Relaxed surfaces of LaPtSi2 (Cmcm)

Miller indices refer to the conventional cell with roughly a = 4.3 Å, b = 16.8 Å, c = 4.3 Å. A slab's termination, or an adsorbate's site, needn't be the most stable one. Unless it was free, the lattice is the bulk crystal's, which may come from another functional.

A (001) slab (6 La, 6 Pt and 12 Si atoms), relaxed in r2SCAN:
24
Lattice="4.3663 0 0 2.1831 8.4472 0 0 0 26.3166" pbc="T T F"
Si 4.367 4.172 7.709
La 2.183 6.612 7.829
Pt 2.184 3.027 7.884
Si 2.184 0.58 7.991
Si 2.183 4.241 9.928
Pt 4.366 5.38 9.909
La 4.366 1.779 9.957
Si 4.366 7.805 10.004
Si 2.183 0.626 12.112
Pt 2.183 3.067 12.061
Si 4.366 4.241 12.083
La 2.183 6.625 12.116
La 4.366 1.822 14.201
Si 2.183 4.206 14.234
Si 4.366 7.822 14.205
Pt 4.366 5.38 14.255
Si 2.184 0.642 16.313
Pt 2.183 3.068 16.407
Si 4.367 4.206 16.389
La 2.183 6.668 16.36
Si 4.365 7.867 18.326
Pt 4.366 5.42 18.433
La 4.366 1.835 18.487
Si 2.183 4.276 18.607

A (110) slab (6 La, 6 Pt and 12 Si atoms), relaxed in r2SCAN:
24
Lattice="4.2707 0 0 0 8.7247 0 0 0 27.4281" pbc="T T F"
La 1.068 6.843 8.006
Si 3.203 4.582 8.377
Pt 1.068 3.521 8.808
Si 1.068 1.134 9.171
Si 3.203 8.67 9.633
Pt 3.203 6.325 10.265
Si 1.068 5.169 10.572
La 3.203 2.796 11.152
La 1.068 8.104 12.058
Si 3.203 5.758 12.66
Pt 1.068 4.588 12.943
Si 1.068 2.228 13.54
Si 3.203 1.049 13.888
Pt 3.203 7.414 14.485
Si 1.068 6.245 14.768
La 3.203 3.898 15.37
La 1.068 0.482 16.276
Si 3.203 6.834 16.856
Pt 1.068 5.678 17.163
Si 1.068 3.332 17.795
Si 3.203 2.143 18.257
Pt 3.203 8.482 18.62
Si 1.068 7.421 19.051
La 3.203 5.159 19.422

A (131) slab (8 La, 8 Pt and 16 Si atoms), relaxed in r2SCAN:
32
Lattice="6.1076 0 0 1.4255 9.6087 0 0 0 25.261" pbc="T T F"
Pt 5.398 4.378 8.19
La 2.308 5.411 8.446
Si 6.949 8.199 8.442
Si 0.82 2.55 8.592
Si 3.909 2.54 8.586
La 3.801 9.381 8.775
Si 5.317 6.595 8.907
Pt 5.433 0.795 9.35
Pt 2.377 2.935 10.505
Si 3.843 6.924 10.875
La 5.428 4.051 11.147
Si 0.855 1.168 11.234
Si 3.96 1.191 11.239
La 6.903 7.892 11.535
Si 2.388 5.081 11.638
Pt 3.865 9.062 12.076
Pt 5.499 1.425 13.185
Si 0.868 5.405 13.623
La 2.461 2.595 13.726
Si 2.402 9.318 14.027
Si 5.405 9.296 14.022
La 3.937 6.436 14.114
Si 5.522 3.562 14.386
Pt 6.987 7.552 14.756
Pt 2.505 0.083 15.911
Si 4.047 3.892 16.354
La 5.564 1.105 16.486
Si 2.436 7.937 16.669
Si 5.455 7.947 16.675
Si 2.416 2.288 16.819
La 0.949 5.076 16.815
Pt 3.966 6.108 17.071

A (111) slab (8 La, 8 Pt and 16 Si atoms), relaxed in r2SCAN:
32
Lattice="6.1076 0 0 -1.5607 8.584 0 0 0 27.6513" pbc="T T F"
Si 0.864 3.662 8.192
La 2.419 1.077 8.903
Si 3.903 8.48 8.876
Pt 5.42 2.223 9.177
Pt 2.391 4.709 9.62
La -0.728 5.875 9.749
Si 2.346 7.053 9.943
Si 3.924 3.224 10.735
Si 0.887 3.182 10.802
Si 0.89 7.98 11.667
La 5.481 0.529 11.977
Pt 2.442 1.793 12.079
Pt -0.602 4.065 12.479
La 2.439 5.331 12.769
Si -0.618 6.476 12.921
Si 0.967 2.665 13.842
Si 3.985 2.661 13.81
Si 4.01 7.434 14.731
La 0.953 8.579 14.882
Pt 5.555 1.262 15.172
Pt 2.511 3.533 15.573
La -0.529 4.797 15.674
Si 2.502 5.93 15.984
Si 4.065 2.145 16.849
Si 1.029 2.103 16.916
Si 1.046 6.857 17.708
La 4.12 8.036 17.903
Pt 2.561 0.617 18.031
Pt -0.467 3.104 18.475
La 2.533 4.25 18.748
Si -0.511 5.43 18.775
Si 4.089 1.665 19.459

A (150) slab (8 La, 8 Pt and 16 Si atoms), relaxed in r2SCAN:
32
Lattice="4.2707 0 0 0 13.8024 0 0 0 25.0207" pbc="T T F"
Si 3.203 11.222 7.986
Si 1.068 5.658 8.114
Pt 3.203 13.649 8.341
La 3.203 8.006 8.438
La 1.068 2.4 8.657
Pt 1.068 10.494 8.795
Si 3.203 4.885 9.037
Si 1.068 12.954 9.044
Si 3.203 0.9 10.501
Si 1.068 8.998 10.653
Pt 3.203 3.326 10.918
La 3.203 11.447 11.188
La 1.068 5.819 11.287
Pt 1.068 0.143 11.377
Si 3.203 8.241 11.665
Si 1.068 2.587 11.852
Si 3.203 4.33 13.169
Si 1.068 12.477 13.356
Pt 3.203 6.773 13.643
La 3.203 1.097 13.734
La 1.068 9.271 13.833
Pt 1.068 3.59 14.103
Si 3.203 11.72 14.368
Si 1.068 6.016 14.52
Si 1.068 2.031 15.984
Si 3.203 7.764 15.977
Pt 3.203 10.225 16.226
La 3.203 4.516 16.364
La 1.068 12.713 16.583
Pt 1.068 7.069 16.68
Si 3.203 1.258 16.907
Si 1.068 9.496 17.035

A (100) slab (10 La, 10 Pt and 20 Si atoms), relaxed in r2SCAN:
40
Lattice="4.2707 0 0 0 16.8943 0 0 0 24.3726" pbc="T T F"
Si 3.203 4.28 7.779
Si 1.068 7.8 7.767
Si 3.203 9.094 7.767
Si 1.068 12.614 7.779
La 1.068 2.007 7.911
La 3.203 14.888 7.911
Pt 1.068 5.402 7.965
Pt 3.203 11.493 7.965
Si 3.203 0.595 9.901
Si 1.068 16.299 9.901
Pt 3.203 3.021 10.025
La 3.203 6.674 10.016
La 1.068 10.22 10.016
Pt 1.068 13.874 10.025
Si 1.068 4.209 10.055
Si 3.203 12.685 10.055
La 1.068 1.732 12.186
Si 3.203 4.184 12.186
Pt 1.068 5.4 12.186
Si 1.068 7.834 12.186
Si 3.203 9.061 12.186
Pt 3.203 11.494 12.186
Si 1.068 12.71 12.186
La 3.203 15.163 12.186
Pt 3.203 3.021 14.348
Si 1.068 4.209 14.317
Si 3.203 12.685 14.317
Pt 1.068 13.874 14.348
La 3.203 6.674 14.356
La 1.068 10.22 14.356
Si 3.203 0.595 14.472
Si 1.068 16.299 14.472
Pt 1.068 5.402 16.407
Pt 3.203 11.493 16.407
La 1.068 2.007 16.462
La 3.203 14.888 16.462
Si 3.203 4.28 16.593
Si 1.068 7.8 16.606
Si 3.203 9.094 16.606
Si 1.068 12.614 16.593
